Relaxed point defects in V5Mn4Fe2 (R-3m)

Each is one defect in a periodic cell, named by the atoms that it adds and removes. Nearby atoms may have rearranged, and its site needn't be the most stable one. Unless it was free, the lattice is the bulk crystal's, which may come from another functional.

One V vacancy (Fe14Mn28V34, net moment 33.2 μB), relaxed in r2SCAN:
76
Lattice="8.3037 7.1912 0 -10.3797 3.5956 0 24.9112 4.7942 9.5476" pbc="T T T"
V 2.078 3.594 0.002
V -0.002 7.191 0.002
V 4.153 7.194 0.002
V 8.304 7.191 0.006
Mn -0.005 2.394 0.876
Mn 4.153 2.397 0.866
Mn -2.076 5.992 0.866
Mn 2.076 5.993 0.915
Mn 6.233 5.99 0.876
Mn 0 9.594 0.876
Mn 4.151 9.589 0.866
V -0.017 4.783 1.746
V 4.17 4.785 1.746
V 2.075 8.41 1.746
V -4.152 4.794 1.75
V 8.314 4.788 1.762
V 6.218 8.384 1.762
V 10.38 8.401 1.762
Mn 6.238 3.591 2.589
Mn 2.075 3.69 2.637
Mn 0.082 7.145 2.637
Mn 4.071 7.143 2.637
Mn 8.304 7.191 2.595
Mn 12.455 7.203 2.589
Mn 6.218 10.78 2.589
V 8.31 2.396 3.483
V 6.222 5.993 3.484
V 10.382 5.987 3.484
V 4.148 9.583 3.483
V 8.307 9.593 3.484
V 12.453 9.595 3.483
Fe 12.457 4.741 4.288
Fe 4.105 4.819 4.288
Fe 8.296 4.798 4.316
Fe 6.235 8.395 4.316
Fe 10.38 8.381 4.316
Fe 14.532 8.39 4.312
Fe 8.349 12.013 4.288
Fe 8.304 7.191 5.243
Fe 12.457 7.189 5.238
Fe 16.609 7.194 5.238
Fe 14.529 10.787 5.238
Fe 14.562 3.613 5.261
Fe 10.38 10.752 5.261
Fe 18.653 10.804 5.261
V 20.759 9.588 5.863
V 10.38 6 6.07
V 14.537 6.002 6.067
V 18.677 5.989 6.07
V 12.461 9.579 6.067
V 16.597 9.588 6.067
V 14.538 13.18 6.07
Mn 18.689 8.395 6.938
Mn 22.828 8.392 6.938
Mn 20.761 11.978 6.938
Mn 16.609 4.795 6.971
Mn 10.379 8.388 6.971
Mn 14.532 8.39 6.967
Mn 16.606 11.986 6.971
V 12.459 7.189 7.794
V 16.608 7.195 7.794
V 20.758 7.202 7.774
V 14.528 10.785 7.794
V 18.693 10.783 7.774
V 22.826 10.78 7.774
V 26.987 10.787 7.801
Mn 20.759 9.588 8.641
Mn 18.684 5.999 8.677
Mn 22.831 5.99 8.679
Mn 16.607 9.593 8.679
Mn 24.906 9.586 8.677
Mn 18.688 13.18 8.677
Mn 22.839 13.182 8.679
V 18.686 8.399 9.534
V 22.826 8.387 9.534
V 20.766 11.979 9.534

One Mn vacancy (Fe14Mn27V35, net moment 27.1 μB), relaxed in r2SCAN:
76
Lattice="8.3037 7.1912 0 -10.3797 3.5956 0 24.9112 4.7942 9.5476" pbc="T T T"
V -6.229 3.595 0.005
V -2.074 3.595 0.005
V 2.073 3.591 0.003
V -4.152 7.193 0.005
V -0.003 7.196 0.003
V 4.157 7.191 0.003
Mn -0.001 2.414 0.851
Mn 4.14 2.389 0.879
Mn -2.077 6.007 0.879
Mn 2.076 5.993 0.871
Mn 6.214 5.983 0.851
Mn 0.015 9.581 0.851
Mn 4.165 9.582 0.879
V -4.152 4.794 1.758
V -0.002 4.794 1.755
V 4.153 4.793 1.755
V 8.303 4.854 1.776
V 2.077 8.391 1.755
V 6.28 8.36 1.776
V 10.328 8.359 1.776
Mn 2.069 3.583 2.587
Mn 6.235 3.607 2.587
Mn -0.008 7.204 2.587
Mn 4.167 7.191 2.587
Mn 12.442 7.192 2.587
Mn 6.234 10.775 2.587
V 8.305 2.398 3.478
V 2.076 5.993 3.478
V 6.262 6.01 3.471
V 10.347 6.013 3.471
V 4.152 9.587 3.478
V 8.302 9.55 3.471
V 12.454 9.589 3.478
Fe 4.173 4.808 4.308
Fe 8.306 4.777 4.328
Fe 12.433 4.806 4.308
Fe 6.212 8.397 4.328
Fe 10.394 8.4 4.328
Fe 14.532 8.39 4.317
Fe 8.305 11.961 4.308
Fe 14.525 3.6 5.235
Fe 8.304 7.191 5.213
Fe 12.455 7.193 5.237
Fe 16.607 7.19 5.237
Fe 10.387 10.791 5.235
Fe 14.533 10.787 5.237
Fe 18.683 10.779 5.235
V 10.373 5.991 6.061
V 14.527 5.995 6.07
V 18.688 5.988 6.061
V 12.46 9.591 6.07
V 16.607 9.583 6.07
V 20.759 9.588 6.069
V 14.534 13.19 6.061
Mn 16.608 4.797 6.958
Mn 10.382 8.388 6.958
Mn 14.532 8.39 6.972
Mn 18.686 8.386 6.962
Mn 22.837 8.394 6.962
Mn 16.605 11.984 6.958
Mn 20.755 11.985 6.962
V 12.451 7.189 7.792
V 16.612 7.188 7.792
V 20.762 7.191 7.798
V 14.532 10.792 7.792
V 18.682 10.784 7.798
V 22.834 10.789 7.798
V 26.987 10.787 7.796
Mn 18.692 5.99 8.671
Mn 22.84 5.99 8.682
Mn 16.603 9.585 8.682
Mn 20.759 9.588 8.681
Mn 24.909 9.597 8.671
Mn 18.677 13.178 8.671
Mn 22.835 13.19 8.682
V 14.532 8.39 9.545

One Fe vacancy (Fe13Mn28V35, net moment 27.4 μB), relaxed in r2SCAN:
76
Lattice="8.3037 7.1912 0 -10.3797 3.5956 0 24.9112 4.7942 9.5476" pbc="T T T"
V 2.075 3.59 -0.001
V -0.004 7.194 -0.001
V 4.157 7.193 -0.001
V 8.304 7.191 0.011
Mn 0.004 2.397 0.876
Mn 4.148 2.391 0.866
Mn -2.079 5.999 0.866
Mn 2.076 5.993 0.859
Mn 6.226 5.996 0.876
Mn -0.002 9.585 0.876
Mn 4.159 9.588 0.866
V -4.152 4.794 1.747
V 0.001 4.802 1.744
V 4.145 4.791 1.744
V 2.082 8.385 1.744
V 8.301 4.801 1.764
V 6.235 8.389 1.764
V 10.375 8.384 1.764
Mn 2.079 3.599 2.58
Mn 6.22 3.588 2.581
Mn 0.002 7.187 2.58
Mn 4.147 7.192 2.58
Mn 12.466 7.189 2.581
Mn 6.225 10.797 2.581
Mn 8.304 7.191 2.663
V 8.302 2.404 3.478
V 2.076 5.993 3.474
V 6.195 5.974 3.474
V 10.412 5.974 3.474
V 4.159 9.586 3.478
V 8.304 9.626 3.474
V 12.45 9.583 3.478
Fe 4.138 4.786 4.308
Fe 8.302 4.82 4.326
Fe 12.47 4.786 4.308
Fe 6.251 8.378 4.326
Fe 10.358 8.375 4.326
Fe 14.532 8.39 4.318
Fe 8.304 12.002 4.308
Fe 14.543 3.601 5.232
Fe 12.443 7.198 5.232
Fe 16.608 7.177 5.232
Fe 10.378 10.774 5.232
Fe 14.544 10.794 5.232
Fe 18.673 10.795 5.232
V 18.684 5.945 6.054
V 10.338 6.016 6.054
V 14.52 5.997 6.067
V 12.465 9.596 6.067
V 16.609 9.576 6.067
V 20.759 9.588 6.062
V 14.572 13.208 6.054
Mn 18.686 8.362 6.949
Mn 22.857 8.406 6.949
Mn 20.734 11.997 6.949
Mn 16.591 4.802 6.98
Mn 10.395 8.4 6.98
Mn 14.532 8.39 6.965
Mn 16.609 11.967 6.98
V 12.452 7.196 7.793
V 16.605 7.186 7.793
V 20.765 7.191 7.789
V 14.537 10.787 7.793
V 18.68 10.782 7.789
V 22.833 10.792 7.789
V 26.987 10.787 7.792
Mn 18.685 5.987 8.67
Mn 22.845 5.999 8.68
Mn 16.608 9.577 8.68
Mn 20.759 9.588 8.667
Mn 24.915 9.592 8.67
Mn 18.678 13.186 8.67
Mn 22.825 13.189 8.68
V 18.685 8.385 9.542
V 22.839 8.393 9.542
V 20.755 11.987 9.542
